Relaxed structures from a DFT study of these cases:
- (cyclopentadienyl)tris(dimethylamido)hafnium adsorbed on a full inhibitor layer of butyltrihydroxysilane (bound by Si(nBu)(OH)3 + OH* → SiC4H11O3* + H2O; 4.2 per nm²) on amorphous HfO2 with 6.7 OH per nm²
- the reaction [C4H10O3Si]H* + HfCp(NMe2)3 → [C4H10O3Si]Hf(C5H5)(NMe2)2* + HNMe2 (HfCp(NMe2)3 = (cyclopentadienyl)tris(dimethylamido)hafnium) at a full inhibitor layer of butyltrihydroxysilane (bound by Si(nBu)(OH)3 + OH* → SiC4H11O3* + H2O; 4.2 per nm²) on amorphous HfO2 with 6.7 OH per nm²
- the reaction O-H* + HfCp(NMe2)3 → O-Hf(C5H5)(NMe2)2* + HNMe2 (HfCp(NMe2)3 = (cyclopentadienyl)tris(dimethylamido)hafnium) at a full inhibitor layer of butyltrihydroxysilane (bound by Si(nBu)(OH)3 + OH* → SiC4H11O3* + H2O; 4.2 per nm²) on amorphous HfO2 with 6.7 OH per nm²
- (cyclopentadienyl)tris(dimethylamido)hafnium adsorbed on a full inhibitor layer of butyltrihydroxysilane (bound by Si(nBu)(OH)3 + OH* → SiC4H11O3* + H2O; 4.2 per nm²), less one molecule per cell, on amorphous HfO2 with 6.7 OH per nm²
- the reaction [C4H10O3Si]H* + HfCp(NMe2)3 → [C4H10O3Si]Hf(C5H5)(NMe2)2* + HNMe2 (HfCp(NMe2)3 = (cyclopentadienyl)tris(dimethylamido)hafnium) at a full inhibitor layer of butyltrihydroxysilane (bound by Si(nBu)(OH)3 + OH* → SiC4H11O3* + H2O; 4.2 per nm²), less one molecule per cell, on amorphous HfO2 with 6.7 OH per nm²
- the reaction O-H* + HfCp(NMe2)3 → O-Hf(C5H5)(NMe2)2* + HNMe2 (HfCp(NMe2)3 = (cyclopentadienyl)tris(dimethylamido)hafnium) at a full inhibitor layer of butyltrihydroxysilane (bound by Si(nBu)(OH)3 + OH* → SiC4H11O3* + H2O; 4.2 per nm²), less one molecule per cell, on amorphous HfO2 with 6.7 OH per nm²

They can include metastable forms and reference structures, such as a clean host or a free molecule. Learned potentials proposed many of the starting structures, and made any amorphous part.

A slab (C16H54Hf28O71Si4), relaxed in r2SCAN+rVV10 with the first 49 atoms held:
173
Lattice="11.0452 0 0 -0.3012 10.8186 0 0 0 32.5" pbc="T T F"
H 3.936 6.808 6
O 4.147 7.473 6.655
H 0.503 1.544 7.021
H 2.618 3.776 7.005
O 1.034 0.885 7.479
O 1.971 3.436 7.627
H 6.892 8.544 7.691
O 1.544 9.102 7.869
O 9.528 8.735 8.066
Hf 3.057 7.979 8.209
H 4.377 10.627 8.22
O 2.018 6.307 8.3
O 4.565 9.685 8.312
O 6.901 8.257 8.61
Hf -0.088 9.996 8.559
O 10.165 4.413 8.75
Hf 2.333 1.742 8.914
O 4.261 1.958 8.916
Hf 1.026 4.792 8.981
H 6.879 6.044 8.958
O 9.872 0.572 9.287
O 6.962 5.309 9.578
O 7.571 2.533 9.751
Hf 8.725 8.243 9.782
O 1.72 0.124 9.932
Hf 5.617 9.168 10.042
O 1.548 3.061 10.13
Hf 8.717 4.309 10.109
O 3.958 7.954 10.117
Hf 5.618 2.347 10.356
O 9.403 6.454 10.389
O 10.53 9.066 10.431
O 5.564 0.263 10.567
Hf 8.797 1.012 10.78
O 7.66 9.826 10.836
O 0.983 5.385 10.872
O 5.046 4.194 10.951
O 6.887 7.56 10.973
O 9.74 2.813 11.216
Hf 6.206 5.764 11.69
O 1.466 8.172 11.661
Hf 0.733 10.249 11.7
Hf -0.152 6.857 11.828
Hf 0.517 3.438 11.92
O 7.726 4.499 11.956
O 4.279 2.079 12.061
O 6.846 1.814 12.203
Hf 3.387 7.977 12.179
O 5.192 9.052 12.168
O 10.04 0.147 12.215
O 1.045 1.488 12.332
O 4.163 6.145 12.363
O 2.869 10.217 12.539
O 10.28 5.042 12.628
Hf 5.225 0.323 12.671
O 9.38 8.101 12.745
Hf 3.992 3.948 12.779
Hf 7.349 8.748 12.765
O 2.02 4.11 13.175
O 6.748 6.924 13.446
Hf 7.44 3.191 13.573
O 5.757 4.353 13.591
O 6.695 10.483 13.612
O 0.502 9.836 13.749
Hf 10.814 1.059 13.934
O 0.367 6.864 13.93
O 8.877 1.761 14.086
O -0.04 3.132 14.172
O 2.9 8.137 14.255
O 3.783 2.833 14.573
Hf 10.195 5.088 14.633
Hf 2.366 10.207 14.616
O 4.487 0.243 14.66
O 8.189 4.761 14.743
Hf 10.082 8.544 14.67
O 7.973 8.731 14.861
O 1.658 1.196 14.982
H 5.536 5.245 14.966
O 6.571 1.937 15.111
Hf 1.846 3.329 15.135
Hf 8.04 0.338 15.283
O 3.181 5.148 15.315
Hf 7.452 6.698 15.327
O 9.69 10.515 15.294
Hf 1.926 6.737 15.362
O 9.461 6.784 15.584
O 5.69 5.749 15.821
Hf 4.803 1.864 15.94
O 0.77 5.022 15.854
O 0.596 8.236 16.137
H 0.619 1.371 16.748
H 1.052 8.933 16.655
O 2.353 10.01 16.69
O 8.686 1.536 16.885
O 0.298 2.275 16.887
O 6.66 10.15 16.942
O 3.073 3.085 16.969
H 6.507 3.645 16.977
O 9.546 4.088 17.047
O 5.579 3.44 17.137
Hf 4.167 5.048 17.1
O 3.026 6.877 17.131
O 7.112 7.518 17.231
H 5.789 10.585 17.265
H 10.225 4.674 17.41
O 4.774 0.507 17.514
Si 9.783 2.497 17.498
H 9.655 9.722 17.58
H 3.214 7.636 17.719
H 2.745 2.905 17.859
Si 7.324 8.955 17.905
Si 3.208 10.414 17.999
H 9.84 7.302 18.085
H 6.211 6.68 18.165
C 9.072 9.29 18.401
O 5.495 6.06 18.497
O 3.759 8.999 18.678
H 0.702 8.747 18.812
C 9.74 8.006 18.918
H 4.707 8.973 18.942
H 2.284 1.49 19.037
O 3.561 4.754 19.065
H 0.98 6.316 19.15
H 9.063 10.062 19.183
C 2.497 0.451 19.314
C 9.921 2.343 19.343
O 6.367 8.941 19.269
H 0.783 3.382 19.395
H 1.215 10.785 19.363
H 10.242 1.309 19.534
C 0.061 8.245 19.543
H 9.095 7.516 19.661
H 8.928 2.434 19.801
Si 4.662 5.605 19.886
H 5.192 0.728 20.032
C 10.915 3.303 20.001
H 10.491 4.313 20.023
C 0.72 6.955 19.998
H 6.629 9.486 20.014
H 3.714 7.606 20.177
H 4.334 2.198 20.402
H -0.043 8.937 20.389
H 6.1 3.763 20.472
H 0.047 6.39 20.648
H 1.635 7.132 20.564
C 3.161 0.425 20.699
C 4.49 1.17 20.749
H 7.554 5.805 20.71
O 4.149 6.92 20.701
C 5.754 4.646 21.023
H 3.014 10.202 21.008
H 2.286 3.66 21.331
H 2.489 0.866 21.443
H 0.558 1.83 21.388
C 0.267 2.886 21.413
C 6.955 5.434 21.553
H 8.2 3.725 21.918
H 5.157 4.266 21.86
C 1.409 3.717 21.982
C 5.102 1.169 22.142
H 10.437 2.942 22.069
H 1.136 4.772 22.059
H 6.606 6.323 22.09
H 6.065 1.683 22.162
H 9.664 5.753 22.189
H 5.254 0.147 22.502
C 7.848 4.606 22.469
H 4.446 1.67 22.858
H 1.697 3.374 22.978
C 9.036 5.39 23.006
H 7.246 4.223 23.301
H 8.704 6.261 23.577
H 9.665 4.782 23.659

A slab (C16H54Hf28O71Si4), relaxed in r2SCAN+rVV10 with the first 49 atoms held:
173
Lattice="11.0452 0 0 -0.3012 10.8186 0 0 0 32.5" pbc="T T F"
H 3.936 6.808 6
O 4.147 7.473 6.655
H 0.503 1.544 7.021
H 2.618 3.776 7.005
O 1.034 0.885 7.479
O 1.971 3.436 7.627
H 6.892 8.544 7.691
O 1.544 9.102 7.869
O 9.528 8.735 8.066
Hf 3.057 7.979 8.209
H 4.377 10.627 8.22
O 2.018 6.307 8.3
O 4.565 9.685 8.312
O 6.901 8.257 8.61
Hf -0.088 9.996 8.559
O 10.165 4.413 8.75
Hf 2.333 1.742 8.914
O 4.261 1.958 8.916
Hf 1.026 4.792 8.981
H 6.879 6.044 8.958
O 9.872 0.572 9.287
O 6.962 5.309 9.578
O 7.571 2.533 9.751
Hf 8.725 8.243 9.782
O 1.72 0.124 9.932
Hf 5.617 9.168 10.042
O 1.548 3.061 10.13
Hf 8.717 4.309 10.109
O 3.958 7.954 10.117
Hf 5.618 2.347 10.356
O 9.403 6.454 10.389
O 10.53 9.066 10.431
O 5.564 0.263 10.567
Hf 8.797 1.012 10.78
O 7.66 9.826 10.836
O 0.983 5.385 10.872
O 5.046 4.194 10.951
O 6.887 7.56 10.973
O 9.74 2.813 11.216
Hf 6.206 5.764 11.69
O 1.466 8.172 11.661
Hf 0.733 10.249 11.7
Hf -0.152 6.857 11.828
Hf 0.517 3.438 11.92
O 7.726 4.499 11.956
O 4.279 2.079 12.061
O 6.846 1.814 12.203
Hf 3.387 7.977 12.179
O 5.192 9.052 12.168
O 10.028 0.163 12.229
O 1.047 1.483 12.354
O 4.167 6.146 12.368
O 2.867 10.214 12.53
O 10.256 5.044 12.582
Hf 5.216 0.319 12.676
O 9.372 8.103 12.742
Hf 4.01 3.953 12.766
Hf 7.334 8.742 12.771
O 2.035 4.145 13.152
O 6.742 6.911 13.45
Hf 7.439 3.151 13.589
O 5.775 4.346 13.591
O 6.663 10.477 13.619
O 0.489 9.846 13.762
O 0.368 6.857 13.909
Hf 10.784 1.054 13.972
O -0.044 3.142 14.112
O 8.856 1.735 14.191
O 2.869 8.15 14.252
O 3.79 2.876 14.569
Hf 10.213 5.11 14.563
Hf 2.349 10.254 14.605
O 4.455 0.301 14.655
Hf 10.05 8.551 14.674
O 8.246 4.648 14.875
O 7.944 8.73 14.861
O 1.609 1.241 15.041
H 5.508 5.178 15.016
O 6.556 1.954 15.142
Hf 1.848 3.335 15.068
Hf 7.999 0.246 15.344
O 9.661 10.49 15.309
O 3.139 5.178 15.36
Hf 7.419 6.682 15.359
Hf 1.893 6.771 15.357
O 9.432 6.763 15.514
O 0.721 4.996 15.839
O 5.664 5.686 15.862
Hf 4.795 1.913 15.97
O 0.516 8.187 16.171
H 8.144 4.112 16.499
H 0.993 8.906 16.637
O 2.372 9.885 16.619
O 2.962 3.095 16.928
O 6.473 9.969 16.901
O 10.548 2.845 16.994
O 8.455 1.227 17.074
Hf 4.094 5.054 17.131
O 2.99 6.945 17.126
H 10.898 3.732 17.166
O 7.094 7.422 17.173
O 5.442 3.455 17.283
H 5.706 10.496 17.263
H 6.408 3.628 17.381
O 4.635 0.57 17.516
O 8.126 3.869 17.455
H 3.226 7.758 17.596
Si 9.078 2.535 17.733
H 2.646 2.931 17.826
H 9.577 8.863 17.859
Si 3.032 10.526 17.948
Si 7.131 8.814 17.951
H 1.365 1.069 18.185
C 8.829 9.196 18.589
H 8.956 10.276 18.691
O 5.011 6.218 18.85
O 3.623 9.25 18.84
C 2.072 0.663 18.92
H 5.563 7.028 18.914
O 3.155 4.671 18.98
H 9.652 6.567 19.145
O 6.133 8.713 19.25
H 5.211 9.043 19.157
H 2.541 1.517 19.427
H 0.42 2.818 19.497
H 7.958 6.672 19.526
H 3.119 8.71 19.476
C 9.339 2.432 19.575
H 1.931 6.887 19.607
H 0.858 9.614 19.573
H 10.508 4.243 19.817
H 9.404 1.377 19.868
Si 3.793 5.782 19.938
C 8.948 6.967 19.887
C 9.066 8.488 19.936
C 1.023 10.631 19.96
H 0.321 0.216 20.126
H 8.449 2.825 20.082
C 10.593 3.174 20.054
O 2.707 7.033 20.162
H 10.06 8.745 20.314
H 8.352 8.871 20.673
H 2.787 10.24 21.148
H 9.015 5.263 21.238
C 9.19 6.34 21.252
C 1.749 10.556 21.3
H 1.969 3.364 21.373
C 10.883 3.017 21.542
H 5.302 4.64 21.454
H 5.94 7.1 21.469
C 4.551 5.429 21.577
H 10.215 6.51 21.597
H 2.107 0.751 21.715
H 10.963 1.948 21.776
H 1.04 4.807 21.767
H 1.067 8.596 21.926
C 1.118 3.732 21.953
H 8.521 6.775 21.999
H 10.037 3.391 22.128
C 5.2 6.692 22.169
H 3.792 5.04 22.263
H 4.438 7.471 22.29
C 1.066 9.626 22.293
H 0.026 9.921 22.457
H 1.343 3.592 23.013
H 1.572 9.634 23.26
H 6.66 5.69 23.383
H 7.198 8.163 23.425
C 5.876 6.445 23.512
C 6.468 7.716 24.104
H 5.147 6.014 24.207
H 5.69 8.462 24.282
H 6.97 7.523 25.054

A slab (C16H54Hf28O71Si4), relaxed in r2SCAN+rVV10 with the first 49 atoms held:
173
Lattice="11.0452 0 0 -0.3012 10.8186 0 0 0 32.5" pbc="T T F"
H 3.936 6.808 6
O 4.147 7.473 6.655
H 0.503 1.544 7.021
H 2.618 3.776 7.005
O 1.034 0.885 7.479
O 1.971 3.436 7.627
H 6.892 8.544 7.691
O 1.544 9.102 7.869
O 9.528 8.735 8.066
Hf 3.057 7.979 8.209
H 4.377 10.627 8.22
O 2.018 6.307 8.3
O 4.565 9.685 8.312
O 6.901 8.257 8.61
Hf -0.088 9.996 8.559
O 10.165 4.413 8.75
Hf 2.333 1.742 8.914
O 4.261 1.958 8.916
Hf 1.026 4.792 8.981
H 6.879 6.044 8.958
O 9.872 0.572 9.287
O 6.962 5.309 9.578
O 7.571 2.533 9.751
Hf 8.725 8.243 9.782
O 1.72 0.124 9.932
Hf 5.617 9.168 10.042
O 1.548 3.061 10.13
Hf 8.717 4.309 10.109
O 3.958 7.954 10.117
Hf 5.618 2.347 10.356
O 9.403 6.454 10.389
O 10.53 9.066 10.431
O 5.564 0.263 10.567
Hf 8.797 1.012 10.78
O 7.66 9.826 10.836
O 0.983 5.385 10.872
O 5.046 4.194 10.951
O 6.887 7.56 10.973
O 9.74 2.813 11.216
Hf 6.206 5.764 11.69
O 1.466 8.172 11.661
Hf 0.733 10.249 11.7
Hf -0.152 6.857 11.828
Hf 0.517 3.438 11.92
O 7.726 4.499 11.956
O 4.279 2.079 12.061
O 6.846 1.814 12.203
Hf 3.387 7.977 12.179
O 5.192 9.052 12.168
O 10.025 0.163 12.228
O 1.042 1.484 12.347
O 4.172 6.148 12.37
O 2.864 10.217 12.531
O 10.254 5.046 12.583
Hf 5.211 0.317 12.676
O 9.374 8.104 12.745
Hf 4.012 3.951 12.775
Hf 7.339 8.743 12.766
O 2.038 4.129 13.146
O 6.761 6.904 13.453
Hf 7.442 3.152 13.586
O 5.778 4.345 13.593
O 6.671 10.473 13.606
O 0.491 9.847 13.757
O 0.37 6.855 13.91
Hf 10.789 1.062 13.966
O -0.042 3.15 14.114
O 8.861 1.748 14.184
O 2.874 8.157 14.256
O 3.793 2.858 14.583
Hf 10.219 5.115 14.564
Hf 2.342 10.245 14.617
O 4.458 0.268 14.656
Hf 10.061 8.551 14.672
O 8.245 4.662 14.879
O 7.943 8.724 14.873
O 1.611 1.249 15.028
H 5.539 5.184 14.977
O 6.548 1.932 15.123
Hf 1.85 3.339 15.072
Hf 8 0.253 15.327
O 3.151 5.172 15.309
O 9.661 10.492 15.286
Hf 7.428 6.694 15.355
Hf 1.914 6.761 15.362
O 9.436 6.768 15.529
O 0.726 5 15.843
O 5.684 5.687 15.832
Hf 4.794 1.879 15.97
O 0.537 8.202 16.147
H 8.158 4.116 16.536
H 0.992 8.92 16.637
O 2.313 9.959 16.652
O 6.489 9.972 16.868
O 10.568 2.85 16.99
O 2.944 3.137 16.963
O 8.466 1.227 17.055
H 10.893 3.751 17.14
Hf 4.121 5.046 17.108
O 3.029 6.91 17.108
O 7.104 7.444 17.239
H 5.716 10.481 17.248
O 5.453 3.407 17.251
H 6.413 3.581 17.372
O 4.643 0.527 17.52
O 8.15 3.859 17.488
H 9.563 9.654 17.586
Si 9.105 2.517 17.731
H 3.203 7.671 17.691
H 2.632 2.916 17.848
Si 7.218 8.896 17.951
Si 3.075 10.445 17.988
H 6.22 6.621 18.139
H 9.701 7.218 18.139
C 8.976 9.237 18.41
O 5.475 6.035 18.497
O 3.688 9.054 18.696
H 0.607 8.64 18.762
C 9.633 7.954 18.946
H 2.059 1.483 18.952
O 3.456 4.856 19.08
H 0.761 6.187 19.175
H 5.377 8.937 19.177
H 8.963 10.013 19.183
C 2.29 0.455 19.256
O 6.342 8.944 19.325
H 1.019 10.766 19.261
H 0.26 3.337 19.485
C -0.024 8.178 19.529
H 3.346 8.682 19.521
C 9.404 2.304 19.55
H 9.763 1.273 19.666
H 8.998 7.504 19.721
Si 4.611 5.642 19.87
C 0.616 6.884 20.004
H 4.955 0.795 20.102
H 8.458 2.348 20.103
C 10.44 3.255 20.157
H 10.027 4.268 20.229
H 4.045 2.256 20.401
H -0.087 8.898 20.355
H 5.977 3.767 20.528
H 1.592 7.043 20.465
O 4.058 7.019 20.608
C 2.894 0.467 20.669
H 7.539 5.695 20.723
H -0.021 6.393 20.743
C 4.207 1.236 20.769
C 5.659 4.679 21.047
H 2.748 10.255 21.016
H 4.68 7.406 21.231
H 1.921 3.572 21.272
H 2.177 0.904 21.371
H 0.185 1.742 21.442
C 10.955 2.8 21.519
C 6.888 5.433 21.565
H 5.036 4.348 21.887
C 1.108 3.606 22.004
H 6.594 6.386 22.026
H 7.999 3.688 22.124
H 0.849 4.658 22.145
C 4.747 1.269 22.192
H 5.689 1.817 22.252
H 10.145 2.844 22.255
H 9.576 5.645 22.297
H 4.93 0.256 22.562
C 7.685 4.63 22.587
H 4.036 1.746 22.872
H 1.489 3.227 22.955
C 8.898 5.383 23.112
H 7.025 4.356 23.418
H 8.6 6.313 23.603
H 9.463 4.79 23.834

A slab (C16H54Hf28O71Si4), relaxed in r2SCAN+rVV10 with the first 49 atoms held:
173
Lattice="11.0452 0 0 -0.3012 10.8186 0 0 0 32.5" pbc="T T F"
H 3.936 6.808 6
O 4.147 7.473 6.655
H 0.503 1.544 7.021
H 2.618 3.776 7.005
O 1.034 0.885 7.479
O 1.971 3.436 7.627
H 6.892 8.544 7.691
O 1.544 9.102 7.869
O 9.528 8.735 8.066
Hf 3.057 7.979 8.209
H 4.377 10.627 8.22
O 2.018 6.307 8.3
O 4.565 9.685 8.312
O 6.901 8.257 8.61
Hf -0.088 9.996 8.559
O 10.165 4.413 8.75
Hf 2.333 1.742 8.914
O 4.261 1.958 8.916
Hf 1.026 4.792 8.981
H 6.879 6.044 8.958
O 9.872 0.572 9.287
O 6.962 5.309 9.578
O 7.571 2.533 9.751
Hf 8.725 8.243 9.782
O 1.72 0.124 9.932
Hf 5.617 9.168 10.042
O 1.548 3.061 10.13
Hf 8.717 4.309 10.109
O 3.958 7.954 10.117
Hf 5.618 2.347 10.356
O 9.403 6.454 10.389
O 10.53 9.066 10.431
O 5.564 0.263 10.567
Hf 8.797 1.012 10.78
O 7.66 9.826 10.836
O 0.983 5.385 10.872
O 5.046 4.194 10.951
O 6.887 7.56 10.973
O 9.74 2.813 11.216
Hf 6.206 5.764 11.69
O 1.466 8.172 11.661
Hf 0.733 10.249 11.7
Hf -0.152 6.857 11.828
Hf 0.517 3.438 11.92
O 7.726 4.499 11.956
O 4.279 2.079 12.061
O 6.846 1.814 12.203
Hf 3.387 7.977 12.179
O 5.192 9.052 12.168
O 10.026 0.155 12.223
O 1.04 1.484 12.336
O 4.17 6.146 12.371
O 2.867 10.217 12.537
O 10.263 5.048 12.596
Hf 5.215 0.317 12.674
O 9.375 8.104 12.743
Hf 3.999 3.946 12.787
Hf 7.344 8.749 12.764
O 2.027 4.114 13.168
O 6.76 6.913 13.452
Hf 7.443 3.16 13.579
O 5.771 4.34 13.599
O 6.678 10.478 13.606
O 0.499 9.84 13.746
Hf 10.795 1.064 13.944
O 0.374 6.865 13.91
O -0.052 3.144 14.128
O 8.864 1.748 14.158
O 2.892 8.146 14.254
O 3.78 2.839 14.59
Hf 10.228 5.122 14.584
Hf 2.351 10.216 14.62
O 4.471 0.246 14.663
Hf 10.075 8.553 14.665
O 8.229 4.686 14.841
O 7.958 8.74 14.868
O 1.632 1.21 15.001
H 5.565 5.183 14.97
O 6.561 1.929 15.131
Hf 1.83 3.33 15.124
Hf 8.02 0.269 15.321
O 3.177 5.153 15.311
Hf 7.442 6.705 15.346
O 9.688 10.502 15.29
Hf 1.926 6.737 15.355
O 9.446 6.782 15.534
O 0.754 5.015 15.816
O 5.709 5.688 15.828
Hf 4.794 1.857 15.956
O 0.581 8.218 16.124
H 8.592 4.046 16.406
H 1.022 8.92 16.647
O 2.311 10.007 16.687
H 0.431 1.397 16.766
O 0.078 2.295 16.847
O 6.554 10.036 16.904
O 8.587 1.304 17.004
O 3.011 3.113 16.978
Hf 4.152 5.047 17.101
O 3.047 6.893 17.104
O 5.518 3.405 17.219
H 6.462 3.595 17.187
O 9.093 3.933 17.241
O 7.113 7.476 17.228
H 5.751 10.521 17.271
O 4.694 0.515 17.527
Si 9.591 2.404 17.576
H 9.591 9.667 17.575
H 3.226 7.656 17.684
H 2.667 2.937 17.862
Si 7.257 8.918 17.958
Si 3.128 10.436 18.01
H 6.246 6.653 18.112
H 9.745 7.232 18.122
C 9.017 9.25 18.408
O 5.522 6.038 18.479
H 0.64 8.705 18.72
O 3.734 9.02 18.675
C 9.687 7.969 18.929
H 0.835 6.236 19.047
H 2.201 1.482 19.069
O 3.525 4.833 19.081
H 5.425 8.924 19.19
H 9.01 10.026 19.182
C 2.422 0.444 19.343
O 6.389 8.954 19.336
C 9.868 2.239 19.401
H 0.688 3.346 19.376
H 1.144 10.771 19.402
C 0.038 8.203 19.487
H 3.408 8.651 19.508
H 10.255 1.224 19.563
H 9.069 7.515 19.716
H 8.901 2.267 19.919
Si 4.683 5.627 19.861
C 0.716 6.908 19.9
C 10.843 3.248 20.012
H 10.389 4.244 20.021
H 5.154 0.688 20.085
H 1.705 7.068 20.332
H -0.018 8.895 20.337
H 4.287 2.18 20.361
H 6.088 3.768 20.468
H 0.114 6.387 20.648
O 4.129 6.995 20.614
C 3.103 0.43 20.722
H 7.604 5.751 20.656
C 4.437 1.169 20.758
C 5.765 4.666 21.009
H 2.95 10.213 21.057
H 2.261 3.634 21.254
H 4.739 7.367 21.257
H 0.534 1.804 21.406
C 0.245 2.861 21.418
H 2.434 0.881 21.463
C 6.995 5.43 21.511
C 1.407 3.7 21.935
H 8.18 3.696 21.941
H 5.169 4.309 21.858
H 1.136 4.756 22.003
H 6.694 6.353 22.026
H 10.439 2.927 22.104
H 9.715 5.672 22.135
C 5.019 1.235 22.162
H 5.979 1.753 22.175
C 7.858 4.606 22.46
H 5.18 0.232 22.565
H 4.344 1.761 22.843
H 1.729 3.373 22.926
C 9.072 5.372 22.966
H 7.243 4.275 23.304
H 8.771 6.279 23.495
H 9.675 4.771 23.649

A slab (C16H54Hf28O71Si4), relaxed in r2SCAN+rVV10 with the first 49 atoms held:
173
Lattice="11.0452 0 0 -0.3012 10.8186 0 0 0 32.5" pbc="T T F"
H 3.936 6.808 6
O 4.147 7.473 6.655
H 0.503 1.544 7.021
H 2.618 3.776 7.005
O 1.034 0.885 7.479
O 1.971 3.436 7.627
H 6.892 8.544 7.691
O 1.544 9.102 7.869
O 9.528 8.735 8.066
Hf 3.057 7.979 8.209
H 4.377 10.627 8.22
O 2.018 6.307 8.3
O 4.565 9.685 8.312
O 6.901 8.257 8.61
Hf -0.088 9.996 8.559
O 10.165 4.413 8.75
Hf 2.333 1.742 8.914
O 4.261 1.958 8.916
Hf 1.026 4.792 8.981
H 6.879 6.044 8.958
O 9.872 0.572 9.287
O 6.962 5.309 9.578
O 7.571 2.533 9.751
Hf 8.725 8.243 9.782
O 1.72 0.124 9.932
Hf 5.617 9.168 10.042
O 1.548 3.061 10.13
Hf 8.717 4.309 10.109
O 3.958 7.954 10.117
Hf 5.618 2.347 10.356
O 9.403 6.454 10.389
O 10.53 9.066 10.431
O 5.564 0.263 10.567
Hf 8.797 1.012 10.78
O 7.66 9.826 10.836
O 0.983 5.385 10.872
O 5.046 4.194 10.951
O 6.887 7.56 10.973
O 9.74 2.813 11.216
Hf 6.206 5.764 11.69
O 1.466 8.172 11.661
Hf 0.733 10.249 11.7
Hf -0.152 6.857 11.828
Hf 0.517 3.438 11.92
O 7.726 4.499 11.956
O 4.279 2.079 12.061
O 6.846 1.814 12.203
Hf 3.387 7.977 12.179
O 5.192 9.052 12.168
O 10.032 0.163 12.223
O 1.044 1.489 12.353
O 4.17 6.147 12.37
O 2.864 10.217 12.529
O 10.261 5.041 12.585
Hf 5.215 0.317 12.677
O 9.373 8.104 12.745
Hf 4.008 3.95 12.776
Hf 7.338 8.746 12.769
O 2.031 4.125 13.151
O 6.757 6.908 13.454
Hf 7.442 3.154 13.581
O 5.776 4.344 13.59
O 6.674 10.477 13.613
O 0.493 9.849 13.756
O 0.369 6.857 13.91
Hf 10.792 1.061 13.967
O 8.863 1.749 14.168
O -0.049 3.148 14.154
O 2.875 8.156 14.251
O 3.792 2.858 14.583
Hf 10.225 5.123 14.567
Hf 2.345 10.247 14.615
O 4.46 0.274 14.653
Hf 10.06 8.552 14.672
O 8.248 4.67 14.851
O 7.943 8.725 14.874
O 1.607 1.248 15.041
H 5.543 5.18 14.976
O 6.555 1.939 15.133
Hf 1.851 3.344 15.084
Hf 8.01 0.273 15.337
O 3.15 5.17 15.308
O 9.664 10.491 15.283
Hf 7.424 6.703 15.357
Hf 1.918 6.762 15.363
O 9.431 6.77 15.532
O 0.726 5.006 15.849
O 5.687 5.685 15.83
Hf 4.795 1.882 15.971
O 0.536 8.201 16.144
H 8.139 4.114 16.426
H 0.995 8.915 16.636
O 2.337 9.933 16.641
O 6.528 10.015 16.899
O 8.536 1.271 17.033
O 2.945 3.133 16.968
Hf 4.124 5.044 17.109
O 3.033 6.91 17.104
O 5.456 3.411 17.245
O 7.07 7.47 17.231
O 10.586 2.906 17.314
H 6.419 3.609 17.331
H 5.735 10.506 17.267
H 10.875 3.822 17.425
O 8.098 3.907 17.392
O 4.654 0.52 17.512
H 9.604 9.643 17.646
H 3.227 7.677 17.674
Si 9.021 2.584 17.795
H 2.624 2.918 17.852
H 9.636 7.161 17.963
Si 7.234 8.908 17.965
Si 3.097 10.419 17.978
H 6.198 6.656 18.129
C 9.005 9.171 18.431
O 5.457 6.065 18.497
H 0.667 6.004 18.629
O 3.733 9.037 18.68
C 9.606 7.815 18.84
H 0.604 8.468 18.77
H 1.973 1.391 18.895
O 3.469 4.84 19.077
C 2.293 0.401 19.238
H 5.406 8.953 19.204
O 6.371 8.967 19.345
H 9.013 9.869 19.275
H 1.063 10.639 19.281
C -0.04 7.88 19.435
H 3.396 8.642 19.498
C 8.844 2.433 19.639
C 0.55 6.487 19.604
H 8.947 7.317 19.565
H 10.317 0.839 19.754
H 7.884 1.92 19.798
Si 4.596 5.665 19.867
H 4.98 0.742 20.059
H 8.723 3.431 20.076
H 1.531 6.499 20.077
H -0.109 5.858 20.209
H 4.11 2.244 20.273
C 9.956 1.671 20.368
H -0.064 8.409 20.396
H 10.823 2.33 20.504
C 2.911 0.499 20.641
H 5.897 3.787 20.64
H 7.608 5.519 20.559
O 3.983 7.034 20.58
C 4.243 1.241 20.698
C 5.657 4.763 21.077
H 2.744 10.308 21.052
H 2.202 0.993 21.313
H 4.497 7.359 21.324
C 6.962 5.481 21.444
H 8.663 0.441 21.55
C 9.506 1.122 21.718
H 6.781 6.53 21.718
H 10.739 10.416 21.872
H 5.072 4.551 21.981
H 9.728 5.206 21.962
C 4.786 1.333 22.117
H 5.749 1.846 22.148
H 9.116 1.944 22.329
H 7.771 3.722 22.356
H 4.932 0.336 22.542
C 10.61 0.4 22.477
C 7.698 4.79 22.586
H 0.375 1.085 22.737
H 4.097 1.873 22.771
C 9.087 5.359 22.834
H 9.047 6.435 23.026
H 9.939 10.777 23.404
H 7.091 4.863 23.496
H 9.571 4.884 23.689
